Relaxed structures from a DFT study of an adatom of F on free-standing monolayer 2H-WSe2

They can include metastable forms and reference structures, such as a clean host or a free molecule. Learned potentials proposed many of the starting structures, and made any amorphous part.

A slab (FSe72W36, charge +2, net moment 1 μB), relaxed in r2SCAN+rVV10:
109
Lattice="19.7951 0 0 -9.8975 17.143 0 0 0 19" pbc="T T F"
Se 3.328 1.901 7.087
Se 6.607 1.905 7.098
Se 9.898 1.908 7.1
Se 13.189 1.905 7.099
Se 16.468 1.9 7.087
Se -1.658 4.787 7.084
Se 1.659 4.786 7.084
Se 4.953 4.767 7.108
Se 8.253 4.764 7.1
Se 11.544 4.763 7.101
Se 14.842 4.767 7.11
Se -3.306 7.627 7.1
Se 0 7.624 7.111
Se 3.308 7.627 7.1
Se 6.6 7.62 7.099
Se 9.898 7.622 7.1
Se 13.197 7.62 7.099
Se -4.948 10.479 7.1
Se -1.647 10.478 7.1
Se 1.648 10.478 7.1
Se 4.948 10.479 7.1
Se 8.251 10.473 7.1
Se 11.545 10.472 7.1
Se -6.592 13.324 7.1
Se -3.299 13.331 7.099
Se 0 13.336 7.1
Se 3.3 13.332 7.099
Se 6.593 13.324 7.101
Se 9.897 13.331 7.106
Se -8.233 16.167 7.086
Se -4.946 16.192 7.107
Se -1.645 16.19 7.1
Se 1.647 16.189 7.101
Se 4.946 16.192 7.109
Se 8.234 16.168 7.086
Se 0 1.907 7.182
W 3.292 0.001 8.771
W 6.607 0.003 8.768
W 9.899 0.005 8.768
W 13.188 0.005 8.769
W 16.505 0.001 8.771
W 1.754 2.918 8.767
W 4.963 2.852 8.77
W 8.249 2.858 8.768
W 11.547 2.857 8.769
W 14.834 2.85 8.771
W 18.041 2.918 8.767
W -3.292 5.728 8.771
W 0.001 5.707 8.771
W 3.293 5.728 8.771
W 6.608 5.718 8.769
W 9.899 5.72 8.768
W 13.187 5.719 8.77
W -4.952 8.577 8.769
W -1.66 8.577 8.769
W 1.66 8.576 8.769
W 4.955 8.578 8.769
W 8.246 8.57 8.768
W 11.549 8.569 8.768
W -3.296 11.428 8.768
W 0.001 11.433 8.768
W 3.296 11.429 8.768
W 6.601 11.421 8.768
W 9.898 11.426 8.769
W 13.195 11.422 8.768
W -8.235 14.278 8.77
W -4.946 14.282 8.768
W -1.652 14.284 8.768
W 1.653 14.283 8.768
W 4.948 14.282 8.769
W 8.235 14.279 8.771
W 9.898 17.027 8.767
Se -0.001 1.908 10.15
Se 6.611 1.903 10.44
Se 9.897 1.907 10.437
Se 13.186 1.904 10.442
Se 4.957 4.769 10.432
Se 8.254 4.764 10.437
Se 11.543 4.763 10.438
Se 14.839 4.769 10.432
Se -3.307 7.63 10.441
Se 0 7.627 10.429
Se 3.308 7.631 10.439
Se 6.6 7.62 10.438
Se 9.897 7.622 10.437
Se 13.196 7.621 10.439
Se -4.948 10.479 10.437
Se -1.647 10.48 10.437
Se 1.648 10.479 10.437
Se 4.948 10.479 10.437
Se 8.251 10.472 10.437
Se 11.546 10.472 10.437
Se -6.589 13.322 10.437
Se -3.298 13.331 10.437
Se 0 13.337 10.435
Se 3.299 13.332 10.438
Se 6.591 13.321 10.438
Se 9.898 13.326 10.434
Se -4.943 16.19 10.431
Se -1.645 16.189 10.436
Se 1.646 16.188 10.436
Se 4.944 16.19 10.432
Se 3.337 1.898 10.451
Se 16.461 1.898 10.453
Se -1.659 4.795 10.455
Se 1.66 4.795 10.455
Se -8.225 16.161 10.453
Se 8.227 16.162 10.454
F -0.003 1.915 11.916

A slab (FSe72W36, charge +1), relaxed in r2SCAN+rVV10:
109
Lattice="19.7951 0 0 -9.8975 17.143 0 0 0 19" pbc="T T F"
Se 3.327 1.902 7.081
Se 6.609 1.905 7.092
Se 9.898 1.905 7.094
Se 13.186 1.905 7.092
Se 16.469 1.901 7.081
Se -1.66 4.787 7.081
Se 1.661 4.787 7.081
Se 4.954 4.765 7.102
Se 8.251 4.764 7.092
Se 11.546 4.764 7.092
Se 14.843 4.764 7.102
Se -3.304 7.628 7.092
Se 0.001 7.622 7.102
Se 3.306 7.628 7.092
Se 6.602 7.62 7.092
Se 9.898 7.619 7.093
Se 13.194 7.62 7.092
Se -4.948 10.476 7.093
Se -1.649 10.478 7.092
Se 1.65 10.478 7.092
Se 4.95 10.476 7.094
Se 8.249 10.473 7.092
Se 11.547 10.473 7.091
Se -6.593 13.324 7.092
Se -3.297 13.332 7.092
Se 0.001 13.333 7.094
Se 3.298 13.332 7.092
Se 6.594 13.324 7.092
Se 9.898 13.328 7.101
Se -8.231 16.169 7.081
Se -4.946 16.189 7.102
Se -1.647 16.19 7.092
Se 1.648 16.19 7.092
Se 4.946 16.189 7.102
Se 8.232 16.168 7.081
Se 0.001 1.904 7.17
W 3.294 0.003 8.763
W 6.607 0.003 8.76
W 9.898 -0.001 8.759
W 13.189 0.003 8.76
W 16.502 0.003 8.763
W 4.963 2.849 8.762
W 14.833 2.848 8.762
W 1.749 2.914 8.76
W 8.252 2.861 8.76
W 11.544 2.861 8.76
W 18.048 2.914 8.76
W -3.298 5.731 8.762
W 0.001 5.708 8.763
W 3.299 5.731 8.763
W 6.606 5.718 8.76
W 9.898 5.714 8.759
W 13.19 5.718 8.76
W -1.656 8.577 8.76
W 1.657 8.577 8.76
W 4.954 8.572 8.76
W 8.249 8.571 8.759
W 11.548 8.571 8.759
W 14.842 8.572 8.76
W -3.298 11.429 8.759
W 0.001 11.428 8.759
W 3.299 11.429 8.759
W 6.601 11.424 8.76
W 9.898 11.42 8.76
W 13.196 11.424 8.759
W -8.233 14.278 8.762
W -4.947 14.277 8.76
W -1.65 14.286 8.758
W 1.651 14.286 8.759
W 4.948 14.277 8.76
W 8.234 14.278 8.762
W 9.898 17.029 8.76
Se 0.001 1.904 10.145
Se 3.336 1.899 10.443
Se 6.614 1.904 10.43
Se 9.898 1.905 10.425
Se 13.182 1.904 10.43
Se 16.46 1.898 10.442
Se -1.662 4.796 10.442
Se 1.663 4.796 10.443
Se 4.958 4.767 10.423
Se 8.252 4.764 10.427
Se 11.544 4.764 10.427
Se 14.839 4.767 10.423
Se -3.305 7.632 10.43
Se 0.001 7.626 10.421
Se 3.307 7.632 10.43
Se 6.603 7.621 10.427
Se 9.898 7.619 10.425
Se 13.194 7.621 10.427
Se -4.948 10.476 10.425
Se -1.649 10.479 10.427
Se 1.65 10.48 10.427
Se 4.949 10.476 10.425
Se 8.249 10.472 10.427
Se 11.548 10.472 10.427
Se -6.59 13.321 10.429
Se -3.296 13.332 10.426
Se 0 13.333 10.423
Se 3.297 13.332 10.427
Se 6.591 13.321 10.43
Se 9.898 13.323 10.422
Se -8.224 16.162 10.443
Se -4.942 16.187 10.42
Se -1.646 16.189 10.427
Se 1.647 16.189 10.427
Se 4.943 16.187 10.421
Se 8.225 16.162 10.443
F -0.002 1.907 11.919

A slab (FSe72W36, charge +1, net moment 2 μB), relaxed in r2SCAN+rVV10:
109
Lattice="19.7951 0 0 -9.8975 17.143 0 0 0 19" pbc="T T F"
Se 0.006 1.909 6.993
Se 3.316 1.909 6.974
Se 6.612 1.906 6.977
Se 9.905 1.908 6.977
Se 13.205 1.909 6.976
Se 16.507 1.904 6.98
Se -1.64 4.767 6.989
Se 1.661 4.773 6.974
Se 4.956 4.767 6.976
Se 8.26 4.769 6.976
Se 11.559 4.765 6.978
Se 14.857 4.768 6.983
Se -3.289 7.621 6.986
Se 0.004 7.621 6.986
Se 3.309 7.63 6.977
Se 6.61 7.624 6.976
Se 9.907 7.625 6.978
Se 13.209 7.627 6.982
Se -4.942 10.481 6.985
Se -1.642 10.482 6.984
Se 1.657 10.479 6.98
Se 4.955 10.482 6.977
Se 8.26 10.484 6.978
Se 11.559 10.48 6.982
Se -6.589 13.341 6.986
Se -3.291 13.335 6.984
Se 0.004 13.337 6.981
Se 3.307 13.339 6.978
Se 6.606 13.336 6.976
Se 9.907 13.341 6.983
Se -8.24 16.194 6.989
Se -4.946 16.195 6.986
Se -1.641 16.196 6.981
Se 1.657 16.192 6.978
Se 4.955 16.195 6.981
Se 8.255 16.199 6.979
W 6.606 0.004 8.647
W 9.909 0.005 8.645
W 13.201 0.007 8.645
W 16.503 0.001 8.65
W 1.679 2.873 8.636
W 4.968 2.862 8.643
W 8.257 2.865 8.643
W 11.555 2.859 8.643
W 14.854 2.858 8.644
W 3.311 5.728 8.643
W 6.607 5.717 8.642
W 9.911 5.72 8.643
W 13.205 5.721 8.647
W 1.658 8.574 8.647
W 4.962 8.577 8.643
W 8.257 8.58 8.643
W 11.555 8.574 8.647
W 0.011 11.433 8.648
W 3.306 11.436 8.645
W 6.605 11.431 8.643
W 9.909 11.434 8.646
W -1.643 14.292 8.648
W 1.655 14.287 8.646
W 4.959 14.289 8.645
W 8.25 14.293 8.644
W 3.303 0.009 8.653
W 18.14 2.861 8.66
W -3.29 5.716 8.653
W 0.012 5.715 8.653
W -4.937 8.576 8.651
W -1.643 8.579 8.652
W -6.591 11.436 8.651
W -3.292 11.431 8.651
W -8.24 14.29 8.653
W -4.937 14.29 8.652
W -9.896 17.138 8.66
Se -0.025 1.89 10.295
Se 3.319 1.916 10.312
Se 6.613 1.909 10.312
Se 9.905 1.91 10.31
Se 13.203 1.91 10.311
Se 16.488 1.904 10.32
Se -1.639 4.772 10.325
Se 1.668 4.772 10.312
Se 4.959 4.769 10.309
Se 8.259 4.77 10.309
Se 11.556 4.764 10.31
Se 14.851 4.763 10.314
Se -3.29 7.623 10.319
Se 0.009 7.624 10.316
Se 3.313 7.629 10.312
Se 6.61 7.623 10.309
Se 9.904 7.624 10.311
Se 13.205 7.624 10.315
Se -4.943 10.481 10.318
Se -1.639 10.483 10.317
Se 1.66 10.479 10.313
Se 4.956 10.481 10.31
Se 8.257 10.483 10.31
Se 11.555 10.479 10.315
Se -6.588 13.339 10.318
Se -3.289 13.337 10.317
Se 0.006 13.338 10.314
Se 3.308 13.339 10.312
Se 6.605 13.334 10.311
Se 9.9 13.338 10.314
Se -8.236 16.192 10.325
Se -4.941 16.197 10.316
Se -1.639 16.198 10.313
Se 1.658 16.193 10.312
Se 4.952 16.193 10.313
Se 8.246 16.183 10.321
F 18.917 1.405 12.026

A slab (FSe72W36, net moment 1 μB), relaxed in r2SCAN+rVV10:
109
Lattice="19.7951 0 0 -9.8975 17.143 0 0 0 19" pbc="T T F"
Se 0.004 1.902 6.976
Se 3.299 1.9 6.967
Se 6.6 1.901 6.961
Se 9.897 1.903 6.959
Se 13.194 1.902 6.958
Se 16.491 1.902 6.956
Se -1.65 4.767 6.954
Se 1.651 4.756 6.974
Se 4.946 4.761 6.966
Se 8.246 4.762 6.96
Se 11.545 4.762 6.957
Se 14.845 4.762 6.956
Se -3.299 7.622 6.957
Se 0.003 7.615 6.967
Se 3.299 7.616 6.968
Se 6.597 7.619 6.964
Se 9.895 7.62 6.96
Se 13.195 7.621 6.957
Se -4.948 10.478 6.959
Se -1.647 10.476 6.961
Se 1.652 10.474 6.965
Se 4.95 10.476 6.967
Se 8.247 10.477 6.965
Se 11.545 10.478 6.961
Se -6.595 13.333 6.962
Se -3.297 13.333 6.961
Se 0.003 13.332 6.963
Se 3.302 13.332 6.966
Se 6.601 13.334 6.97
Se 9.896 13.336 6.968
Se -8.245 16.191 6.968
Se -4.948 16.189 6.965
Se -1.648 16.188 6.962
Se 1.652 16.188 6.962
Se 4.954 16.189 6.969
Se 8.253 16.192 6.977
W 9.899 -0.001 8.626
W 13.197 0.001 8.628
W 16.5 0.002 8.636
W 1.66 2.848 8.646
W 4.955 2.852 8.628
W 8.249 2.856 8.625
W 11.546 2.857 8.623
W 14.841 2.857 8.623
W 18.126 2.868 8.616
W -3.302 5.718 8.622
W 0 5.709 8.633
W 3.298 5.713 8.635
W 6.598 5.714 8.628
W 9.897 5.714 8.623
W 13.195 5.715 8.621
W -4.95 8.572 8.622
W -1.65 8.571 8.626
W 1.651 8.571 8.631
W 4.949 8.57 8.631
W 8.247 8.571 8.628
W 11.546 8.572 8.624
W -6.598 11.428 8.625
W -3.298 11.428 8.625
W 0.002 11.427 8.628
W 3.3 11.428 8.631
W 6.599 11.428 8.633
W 9.897 11.428 8.63
W -8.242 14.282 8.63
W -4.946 14.283 8.628
W -1.647 14.284 8.627
W 1.652 14.285 8.629
W 4.949 14.284 8.633
W 8.248 14.287 8.638
W -9.886 17.138 8.647
W -6.596 17.141 8.634
W -3.296 17.141 8.628
Se 0.031 1.887 10.285
Se 3.319 1.901 10.302
Se 6.604 1.902 10.293
Se 9.899 1.905 10.289
Se 13.193 1.907 10.29
Se 16.488 1.91 10.291
Se -1.658 4.767 10.29
Se 1.649 4.765 10.305
Se 4.952 4.758 10.295
Se 8.25 4.761 10.29
Se 11.547 4.762 10.287
Se 14.843 4.764 10.286
Se -3.302 7.621 10.289
Se -0.002 7.619 10.294
Se 3.3 7.619 10.298
Se 6.6 7.617 10.294
Se 9.899 7.618 10.29
Se 13.196 7.619 10.287
Se -4.948 10.475 10.289
Se -1.65 10.475 10.291
Se 1.649 10.476 10.296
Se 4.949 10.475 10.297
Se 8.25 10.474 10.296
Se 11.549 10.475 10.291
Se -6.593 13.329 10.294
Se -3.296 13.331 10.292
Se 0.001 13.332 10.293
Se 3.299 13.333 10.297
Se 6.598 13.331 10.3
Se 9.903 13.332 10.297
Se -8.235 16.175 10.303
Se -4.943 16.187 10.296
Se -1.646 16.189 10.292
Se 1.65 16.191 10.293
Se 4.947 16.192 10.296
Se 8.245 16.189 10.308
F 0.878 1.399 12.046

A slab (FSe72W36, net moment 1 μB), relaxed in r2SCAN+rVV10:
109
Lattice="19.7951 0 0 -9.8975 17.143 0 0 0 19" pbc="T T F"
Se 0 1.901 7.005
Se 3.297 1.908 6.995
Se 6.598 1.903 7.004
Se 9.898 1.904 7.004
Se 13.198 1.903 7.004
Se 16.498 1.908 6.996
Se -1.646 4.76 7.01
Se 1.647 4.76 7.01
Se 4.948 4.765 7.004
Se 8.248 4.761 7.004
Se 11.548 4.761 7.004
Se 14.848 4.765 7.004
Se -3.298 7.619 7.01
Se 0 7.621 7.011
Se 3.299 7.619 7.01
Se 6.595 7.618 7.005
Se 9.898 7.62 7.004
Se 13.201 7.618 7.005
Se -4.947 10.479 7.01
Se -1.647 10.474 7.011
Se 1.648 10.474 7.011
Se 4.948 10.479 7.011
Se 8.244 10.476 6.996
Se 11.552 10.476 6.996
Se -6.6 13.334 7.006
Se -3.301 13.33 7.01
Se 0.001 13.332 7.01
Se 3.302 13.33 7.011
Se 6.601 13.334 7.006
Se 9.898 13.344 7.001
Se -8.257 16.184 7
Se -4.945 16.186 6.994
Se -1.646 16.187 7.004
Se 1.648 16.187 7.005
Se 4.946 16.186 6.996
Se 8.258 16.185 7.002
W 9.898 11.433 8.65
W -6.601 17.14 8.648
W 6.602 17.14 8.65
W 9.898 0 8.67
W 1.648 2.849 8.67
W 18.148 2.849 8.67
W 4.945 2.858 8.665
W 8.248 2.856 8.668
W 11.548 2.856 8.668
W 14.851 2.858 8.666
W -3.298 5.712 8.673
W 0 5.718 8.675
W 3.299 5.712 8.673
W 6.599 5.713 8.67
W 9.898 5.715 8.668
W 13.197 5.713 8.671
W -4.949 8.572 8.673
W -1.65 8.57 8.677
W 1.651 8.57 8.677
W 4.95 8.572 8.673
W 8.245 8.574 8.666
W 11.551 8.574 8.666
W -3.295 11.426 8.675
W 0 11.429 8.677
W 3.296 11.426 8.676
W 6.604 11.433 8.671
W 13.192 11.433 8.671
W -4.956 14.288 8.67
W -1.651 14.285 8.673
W 1.652 14.285 8.674
W 4.956 14.288 8.671
W 8.253 14.288 8.68
W 11.543 14.289 8.679
W -3.299 17.137 8.665
W 3.3 17.137 8.666
W 9.898 17.136 8.679
Se 0.001 1.898 10.343
Se 3.297 1.889 10.328
Se 6.595 1.902 10.329
Se 9.898 1.906 10.334
Se 13.201 1.902 10.33
Se 16.499 1.89 10.329
Se -1.648 4.755 10.337
Se 1.649 4.754 10.337
Se 4.949 4.758 10.336
Se 8.25 4.76 10.334
Se 11.546 4.76 10.335
Se 14.847 4.759 10.336
Se -3.301 7.617 10.34
Se 0 7.619 10.343
Se 3.302 7.616 10.34
Se 6.601 7.62 10.336
Se 9.898 7.623 10.33
Se 13.195 7.62 10.336
Se -4.953 10.479 10.337
Se -1.648 10.475 10.344
Se 1.649 10.475 10.344
Se 4.954 10.479 10.338
Se 8.26 10.485 10.33
Se 11.537 10.485 10.33
Se -6.603 13.336 10.343
Se -3.305 13.335 10.337
Se 0 13.336 10.34
Se 3.305 13.335 10.337
Se 6.603 13.336 10.344
Se -4.962 16.195 10.329
Se -1.652 16.191 10.336
Se 1.652 16.191 10.336
Se 4.963 16.195 10.33
Se 9.898 13.345 10.351
Se -8.26 16.183 10.352
Se 8.261 16.184 10.353
F 9.902 15.271 12.006

A slab (FSe72W36, charge +1), relaxed in HSE06:
109
Lattice="19.7233 0 0 -9.8616 17.0809 0 0 0 19" pbc="T T F"
Se 3.313 1.896 7.092
Se 6.584 1.898 7.097
Se 9.861 1.898 7.098
Se 13.138 1.898 7.097
Se 16.41 1.896 7.091
Se 4.934 4.747 7.108
Se 8.22 4.747 7.095
Se 11.503 4.746 7.095
Se 14.789 4.747 7.108
Se -1.655 4.769 7.091
Se 1.655 4.768 7.091
Se -3.292 7.601 7.096
Se 0 7.592 7.109
Se 3.293 7.6 7.097
Se 6.577 7.592 7.095
Se 9.862 7.592 7.096
Se 13.147 7.592 7.095
Se -4.931 10.439 7.097
Se -1.643 10.44 7.096
Se 1.644 10.44 7.096
Se 4.931 10.438 7.097
Se 8.219 10.436 7.095
Se 11.505 10.436 7.095
Se -6.569 13.276 7.097
Se -3.286 13.285 7.096
Se 0 13.285 7.098
Se 3.286 13.285 7.096
Se 6.57 13.276 7.097
Se 9.862 13.281 7.108
Se -8.203 16.11 7.092
Se -4.931 16.132 7.11
Se -1.643 16.132 7.097
Se 1.642 16.131 7.096
Se 4.93 16.132 7.109
Se 8.203 16.111 7.092
Se 0 1.898 7.197
W 3.28 0.004 8.77
W 6.583 0.004 8.763
W 9.862 -0.002 8.76
W 13.141 0.004 8.762
W 16.443 0.004 8.769
W 4.946 2.838 8.766
W 14.777 2.837 8.766
W 1.745 2.905 8.772
W 8.221 2.85 8.76
W 11.502 2.85 8.76
W 17.978 2.906 8.771
W -3.286 5.712 8.765
W 0 5.686 8.769
W 3.287 5.711 8.766
W 6.582 5.698 8.761
W 9.862 5.694 8.758
W 13.142 5.698 8.761
W -1.651 8.546 8.762
W 1.651 8.546 8.762
W 4.935 8.542 8.76
W 8.218 8.541 8.758
W 11.505 8.541 8.758
W 14.788 8.542 8.76
W -3.286 11.388 8.76
W 0 11.386 8.759
W 3.286 11.388 8.76
W 6.576 11.383 8.76
W 9.862 11.379 8.761
W 13.148 11.383 8.76
W -8.202 14.226 8.766
W -4.93 14.225 8.762
W -1.644 14.235 8.76
W 1.644 14.235 8.76
W 4.93 14.225 8.762
W 8.202 14.226 8.766
W 9.862 16.964 8.772
Se -0.001 1.898 10.158
Se 3.33 1.892 10.448
Se 6.592 1.897 10.429
Se 9.862 1.898 10.422
Se 13.131 1.897 10.429
Se 16.394 1.893 10.447
Se 8.222 4.747 10.424
Se 11.501 4.747 10.424
Se -1.66 4.785 10.447
Se 1.66 4.785 10.447
Se 4.941 4.751 10.422
Se 14.782 4.751 10.421
Se -3.295 7.607 10.429
Se 0 7.6 10.42
Se 3.295 7.607 10.429
Se 6.579 7.594 10.424
Se 9.862 7.592 10.42
Se 13.145 7.594 10.424
Se -4.93 10.439 10.422
Se -1.643 10.442 10.424
Se 1.644 10.442 10.424
Se 4.931 10.438 10.422
Se 8.218 10.434 10.424
Se 11.505 10.434 10.424
Se -6.565 13.271 10.429
Se -3.284 13.283 10.425
Se 0 13.285 10.421
Se 3.284 13.283 10.425
Se 6.565 13.27 10.429
Se 9.862 13.273 10.422
Se -8.192 16.097 10.448
Se -4.923 16.127 10.421
Se -1.64 16.13 10.425
Se 1.64 16.13 10.425
Se 4.923 16.128 10.42
Se 8.191 16.098 10.447
F -0.003 1.9 11.909

A slab (FSe72W36, net moment 1 μB), relaxed in HSE06:
109
Lattice="19.7233 0 0 -9.8616 17.0809 0 0 0 19" pbc="T T F"
Se 0 1.896 7.014
Se 3.286 1.902 7.004
Se 6.573 1.897 7.014
Se 9.862 1.898 7.013
Se 13.15 1.897 7.013
Se 16.438 1.902 7.004
Se -1.64 4.744 7.019
Se 1.641 4.744 7.019
Se 4.93 4.749 7.013
Se 8.218 4.745 7.013
Se 11.505 4.745 7.013
Se 14.794 4.749 7.013
Se -3.287 7.592 7.018
Se 0 7.595 7.019
Se 3.287 7.592 7.019
Se 6.571 7.591 7.014
Se 9.862 7.593 7.014
Se 13.153 7.591 7.013
Se -4.93 10.442 7.019
Se -1.641 10.437 7.019
Se 1.641 10.437 7.019
Se 4.93 10.442 7.019
Se 8.214 10.438 7.005
Se 11.51 10.438 7.005
Se -6.576 13.286 7.014
Se -3.289 13.283 7.019
Se 0 13.285 7.018
Se 3.29 13.283 7.018
Se 6.577 13.286 7.013
Se 9.862 13.297 7.012
Se -8.228 16.126 7.011
Se -4.928 16.128 7.004
Se -1.641 16.129 7.013
Se 1.641 16.129 7.013
Se 4.929 16.128 7.004
Se 8.229 16.126 7.011
W 9.862 0.001 8.676
W 1.642 2.839 8.676
W 4.926 2.849 8.672
W 8.218 2.846 8.674
W 11.506 2.847 8.674
W 14.797 2.849 8.671
W 18.082 2.839 8.675
W -3.287 5.692 8.678
W 0 5.699 8.68
W 3.287 5.692 8.679
W 6.575 5.693 8.676
W 9.862 5.694 8.674
W 13.148 5.693 8.676
W -4.932 8.542 8.678
W -1.644 8.54 8.682
W 1.644 8.54 8.682
W 4.932 8.542 8.678
W 8.214 8.543 8.672
W 11.51 8.543 8.672
W -6.58 11.393 8.676
W -3.283 11.385 8.68
W 0 11.388 8.682
W 3.283 11.385 8.68
W 6.581 11.393 8.676
W 9.862 11.391 8.656
W -8.221 14.236 8.686
W -4.938 14.236 8.676
W -1.645 14.234 8.678
W 1.645 14.234 8.678
W 4.939 14.236 8.675
W 8.221 14.237 8.686
W -6.578 17.079 8.655
W -3.287 17.076 8.671
W 3.288 17.076 8.671
W 6.579 17.079 8.654
W 9.862 17.077 8.685
Se 0 1.894 10.345
Se 3.285 1.883 10.331
Se 6.57 1.895 10.331
Se 9.862 1.899 10.337
Se 13.154 1.895 10.331
Se 16.439 1.883 10.331
Se -1.643 4.738 10.338
Se 1.643 4.738 10.338
Se 4.931 4.742 10.338
Se 8.22 4.744 10.337
Se 11.504 4.744 10.337
Se 14.793 4.742 10.338
Se -3.29 7.59 10.341
Se 0 7.593 10.345
Se 3.29 7.59 10.341
Se 6.576 7.593 10.339
Se 9.862 7.597 10.332
Se 13.147 7.593 10.338
Se -4.935 10.442 10.338
Se -1.642 10.438 10.345
Se 1.643 10.438 10.345
Se 4.936 10.442 10.338
Se 8.23 10.448 10.332
Se 11.494 10.448 10.332
Se -6.578 13.287 10.346
Se -3.293 13.288 10.338
Se 0 13.288 10.341
Se 3.293 13.288 10.338
Se 6.578 13.287 10.345
Se -4.945 16.137 10.331
Se -1.645 16.133 10.338
Se 1.646 16.133 10.338
Se 4.946 16.137 10.33
Se 9.862 13.298 10.354
Se -8.23 16.126 10.355
Se 8.231 16.125 10.355
F 9.858 15.196 11.996

A slab (FSe72W36, net moment 1 μB), relaxed in HSE06:
109
Lattice="19.7233 0 0 -9.8616 17.0809 0 0 0 19" pbc="T T F"
Se 9.861 1.896 6.949
Se 13.146 1.896 6.947
Se 16.432 1.895 6.947
Se 11.503 4.745 6.946
Se 14.792 4.745 6.946
Se -1.643 4.75 6.947
Se -3.286 7.595 6.948
Se 13.148 7.594 6.947
Se -4.93 10.44 6.949
Se 0.004 1.896 6.974
Se 3.288 1.895 6.96
Se 6.576 1.895 6.952
Se 1.645 4.74 6.966
Se 4.928 4.744 6.959
Se 8.215 4.745 6.951
Se 0.004 7.588 6.958
Se 3.288 7.589 6.96
Se 6.573 7.592 6.956
Se 9.859 7.593 6.951
Se -1.64 10.438 6.952
Se 1.647 10.436 6.957
Se 4.932 10.438 6.959
Se 8.217 10.44 6.956
Se 11.504 10.441 6.952
Se -6.572 13.285 6.953
Se -3.285 13.285 6.952
Se 0.003 13.283 6.954
Se 3.29 13.283 6.956
Se 6.577 13.286 6.96
Se 9.861 13.288 6.959
Se -8.215 16.133 6.96
Se -4.93 16.132 6.957
Se -1.642 16.13 6.952
Se 1.646 16.13 6.952
Se 4.936 16.131 6.958
Se 8.223 16.133 6.966
W 3.29 -0.001 8.623
W 6.578 -0.001 8.615
W 9.863 -0.001 8.612
W 13.149 0.001 8.613
W 16.439 0.002 8.622
W 1.658 2.842 8.636
W 4.936 2.843 8.617
W 8.219 2.846 8.612
W 11.504 2.847 8.608
W 14.787 2.847 8.608
W 18.058 2.859 8.607
W -3.29 5.699 8.609
W 0 5.69 8.622
W 3.286 5.694 8.624
W 6.575 5.693 8.616
W 9.861 5.694 8.61
W 13.147 5.695 8.607
W -4.931 8.541 8.609
W -1.644 8.54 8.613
W 1.645 8.54 8.62
W 4.932 8.54 8.62
W 8.218 8.541 8.616
W 11.505 8.541 8.611
W -6.573 11.387 8.612
W -3.285 11.387 8.612
W 0.002 11.386 8.616
W 3.288 11.387 8.619
W 6.576 11.387 8.62
W 9.862 11.387 8.617
W -8.212 14.232 8.617
W -4.928 14.232 8.615
W -1.641 14.233 8.614
W 1.646 14.233 8.615
W 4.932 14.233 8.62
W 8.217 14.235 8.624
W -9.851 17.071 8.635
Se 0.026 1.883 10.265
Se 3.308 1.894 10.289
Se 6.581 1.896 10.277
Se 9.863 1.898 10.272
Se 13.145 1.9 10.272
Se 16.424 1.902 10.276
Se 4.935 4.742 10.28
Se 8.221 4.744 10.274
Se 11.506 4.745 10.27
Se 14.789 4.747 10.268
Se -1.653 4.753 10.276
Se 1.644 4.751 10.291
Se -3.291 7.594 10.272
Se -0.002 7.593 10.279
Se 3.288 7.593 10.283
Se 6.577 7.59 10.279
Se 9.864 7.59 10.273
Se 13.149 7.591 10.27
Se -4.93 10.437 10.273
Se -1.644 10.437 10.275
Se 1.643 10.439 10.28
Se 4.932 10.438 10.281
Se 8.22 10.437 10.279
Se 11.508 10.437 10.274
Se -6.569 13.281 10.277
Se -3.284 13.283 10.276
Se 0.001 13.284 10.276
Se 3.287 13.285 10.28
Se 6.574 13.283 10.283
Se 9.866 13.284 10.281
Se -8.203 16.116 10.288
Se -4.924 16.128 10.279
Se -1.64 16.131 10.276
Se 1.644 16.133 10.275
Se 4.929 16.134 10.278
Se 8.212 16.129 10.29
F 0.787 1.439 12.054
